Relaxed structures from a DFT study of these cases:
- an inhibitor layer of butanal (bound by butanal → C4H7O* + ½ H2) on bare TiN(100)
- a full inhibitor layer of butanal (bound by butanal → C4H7O* + ½ H2) on bare TiN(100)

They can include metastable forms and reference structures, such as a clean host or a free molecule. Learned potentials proposed many of the starting structures, and made any amorphous part.

A slab (C36H63N80O9Ti80), relaxed in r2SCAN+rVV10 with the first 80 atoms held:
268
Lattice="13.3585 0 0 0 13.3585 0 0 0 27.5" pbc="T T F"
N 0 0 6
N 6.679 0 6
Ti 4.676 0.668 6
Ti 11.355 0.668 6
N 2.672 1.336 6
N 9.351 1.336 6
Ti 0.668 2.004 6
Ti 7.347 2.004 6
N 5.343 2.672 6
N 12.023 2.672 6
Ti 3.34 3.34 6
Ti 10.019 3.34 6
N 1.336 4.008 6
N 8.015 4.008 6
Ti 6.011 4.676 6
Ti 12.691 4.676 6
N 4.008 5.343 6
N 10.687 5.343 6
Ti 2.004 6.011 6
Ti 8.683 6.011 6
N 0 6.679 6
N 6.679 6.679 6
Ti 4.676 7.347 6
Ti 11.355 7.347 6
N 2.672 8.015 6
N 9.351 8.015 6
Ti 0.668 8.683 6
Ti 7.347 8.683 6
N 5.343 9.351 6
N 12.023 9.351 6
Ti 3.34 10.019 6
Ti 10.019 10.019 6
N 1.336 10.687 6
N 8.015 10.687 6
Ti 6.011 11.355 6
Ti 12.691 11.355 6
N 4.008 12.023 6
N 10.687 12.023 6
Ti 2.004 12.691 6
Ti 8.683 12.691 6
Ti 0 0 8.112
Ti 6.679 0 8.112
N 4.676 0.668 8.112
N 11.355 0.668 8.112
Ti 2.672 1.336 8.112
Ti 9.351 1.336 8.112
N 0.668 2.004 8.112
N 7.347 2.004 8.112
Ti 5.343 2.672 8.112
Ti 12.023 2.672 8.112
N 3.34 3.34 8.112
N 10.019 3.34 8.112
Ti 1.336 4.008 8.112
Ti 8.015 4.008 8.112
N 6.011 4.676 8.112
N 12.691 4.676 8.112
Ti 4.008 5.343 8.112
Ti 10.687 5.343 8.112
N 2.004 6.011 8.112
N 8.683 6.011 8.112
Ti 0 6.679 8.112
Ti 6.679 6.679 8.112
N 4.676 7.347 8.112
N 11.355 7.347 8.112
Ti 2.672 8.015 8.112
Ti 9.351 8.015 8.112
N 0.668 8.683 8.112
N 7.347 8.683 8.112
Ti 5.343 9.351 8.112
Ti 12.023 9.351 8.112
N 3.34 10.019 8.112
N 10.019 10.019 8.112
Ti 1.336 10.687 8.112
Ti 8.015 10.687 8.112
N 6.011 11.355 8.112
N 12.691 11.355 8.112
Ti 4.008 12.023 8.112
Ti 10.687 12.023 8.112
N 2.004 12.691 8.112
N 8.683 12.691 8.112
Ti 4.671 0.647 10.218
Ti 11.364 0.667 10.225
N 2.674 1.336 10.225
N 9.352 1.333 10.249
Ti 0.661 1.968 10.212
Ti 7.352 2.025 10.217
N 5.345 2.665 10.242
N 12.021 2.675 10.229
Ti 3.363 3.356 10.196
Ti 10.003 3.352 10.216
N 1.33 4.006 10.232
Ti 6.015 4.673 10.243
Ti 12.659 4.694 10.207
Ti 2.036 6.024 10.232
Ti 8.707 6.002 10.233
N 0.003 6.682 10.241
Ti 4.675 7.344 10.234
Ti 11.338 7.362 10.226
Ti 0.649 8.687 10.227
Ti 7.352 8.706 10.241
Ti 3.368 10.02 10.228
Ti 10.028 10.001 10.229
N 1.338 10.681 10.237
Ti 6.004 11.33 10.219
Ti 12.685 11.365 10.229
N 10.683 12.02 10.239
Ti 1.997 12.683 10.218
Ti 8.678 12.672 10.223
N 6.68 13.356 10.235
N 8.012 4.012 10.271
N 4.017 5.345 10.265
N 10.689 5.35 10.267
N 6.69 6.683 10.271
N 2.67 8.023 10.251
N 9.343 8.014 10.275
N 5.347 9.341 10.279
N 12.023 9.354 10.27
N 8.017 10.687 10.272
N 4.007 12.022 10.262
N -0.001 13.353 10.266
Ti 6.671 0.003 12.208
Ti 2.67 1.329 12.201
Ti 12.036 2.669 12.208
Ti 1.345 4.017 12.204
Ti 0.009 6.681 12.226
Ti 1.324 10.694 12.216
Ti 10.696 12.041 12.224
N 4.673 0.674 12.32
N 11.349 0.677 12.342
Ti 9.34 1.335 12.309
N 0.675 2.016 12.337
N 7.326 1.979 12.299
Ti 5.334 2.673 12.298
N 3.312 3.316 12.255
N 10.048 3.338 12.274
N 6.038 4.671 12.339
N 12.716 4.667 12.318
N 8.683 5.986 12.296
Ti 6.676 6.665 12.301
N 4.682 7.315 12.305
N 11.367 7.352 12.314
Ti 2.678 7.991 12.321
N 0.676 8.686 12.343
N 7.324 8.699 12.303
N 3.321 10.041 12.267
N 10.029 10.036 12.314
N 6.005 11.363 12.317
N 12.695 11.371 12.336
N 2 12.694 12.31
N 8.685 12.708 12.32
Ti 3.992 5.323 12.441
N 1.996 6.001 12.374
Ti 8.02 3.991 12.453
Ti 10.7 5.334 12.54
Ti 9.377 8.023 12.47
Ti 5.338 9.357 12.481
Ti 8.011 10.707 12.543
Ti 4.001 12.043 12.541
Ti 0.002 0.016 12.557
Ti 12.034 9.349 12.573
O 4.077 4.903 14.343
O 9.102 7.947 14.314
O 0.057 0.168 14.414
O 8.226 3.599 14.366
O 10.8 5.335 14.358
O 4.906 9.209 14.358
O 11.989 9.369 14.405
O 7.954 10.822 14.376
O 3.934 12.096 14.371
C 9.131 2.722 14.74
C 3.654 9.027 14.734
H 7.975 0.951 14.768
C 8.974 1.369 14.849
H 3.544 2.32 14.796
C 4.885 3.951 14.77
H 3.575 6.919 14.772
C 3.002 7.835 14.848
H 0.809 2.014 14.897
C 4.577 2.638 14.937
H 0.98 7.098 14.878
C 7.945 7.807 14.948
H 10.115 3.145 14.968
H 5.903 4.262 15.023
H 3.103 9.942 14.968
H 7.849 5.699 15.077
H 9.95 12.848 15.113
H 7.466 8.743 15.231
H 5.5 0.732 15.283
H 11.023 0.874 15.257
C 0.363 1.106 15.314
C 7.344 6.642 15.274
H 10.633 10.603 15.329
H 6.536 11.95 15.348
C 10.022 0.512 15.505
C 1.647 7.73 15.487
H 1.165 8.713 15.528
C 11.418 9.861 15.502
C 7.374 11.259 15.491
H 2.54 13.055 15.54
C 10.978 5.814 15.587
C 3.369 12.341 15.552
C 5.484 1.738 15.719
H 6.499 2.138 15.671
H 10.725 6.869 15.703
H 5.302 6.176 15.796
C 6.181 6.659 16.224
H 0.644 3.799 16.412
H 11.632 4.015 16.446
H 5.891 7.698 16.408
C 0.152 0.981 16.631
C 11.408 5.068 16.614
H 4.567 11.019 16.625
H 2.18 2.973 16.698
C 11.746 9.483 16.745
C 7.752 10.855 16.71
C 3.757 11.743 16.684
H 2.229 6.129 16.823
H 8.556 10.126 16.773
C 1.738 7.103 16.878
H 12.515 8.724 16.869
H 13.056 0.056 16.98
C 9.854 0.476 17.025
C 5.047 1.646 17.183
C 1.225 3.246 17.154
H 8.853 0.135 17.297
H 4.026 1.269 17.266
H 0.747 6.956 17.312
H 9.999 1.476 17.442
H 6.856 4.937 17.366
C 6.536 5.968 17.541
H 2.324 7.736 17.549
H 10.579 13.16 17.487
H 5.697 0.97 17.744
C 0.483 2.016 17.659
H 5.086 2.633 17.65
H 10.408 10.836 17.687
H 6.341 12.039 17.771
H 1.733 10.29 17.89
H 2.328 12.731 17.901
H 1.435 3.929 17.978
C 11.521 5.588 18.007
H 7.359 6.485 18.042
H 11.41 6.678 17.997
C 11.118 10.055 17.973
C 7.105 11.285 17.983
C 3.105 11.966 18.004
H 5.724 9.614 18.13
H 12.913 2.327 18.158
H 5.68 5.946 18.22
H 12.52 5.371 18.407
H 1.076 1.542 18.454
H 10.533 9.282 18.491
H 12.727 11.42 18.482
H 9.464 5.218 18.592
C 2.5 10.678 18.564
H 7.846 11.766 18.635
H 3.267 9.908 18.675
C 6.488 10.104 18.737
H 3.837 12.357 18.724
C 10.47 4.974 18.938
H 10.559 3.885 18.957
H 7.249 9.355 18.968
C 12.146 10.623 18.951
H 12.85 9.852 19.269
H 2.043 10.843 19.542
H 6.032 10.424 19.676
H 11.663 11.028 19.843
H 10.583 5.338 19.962
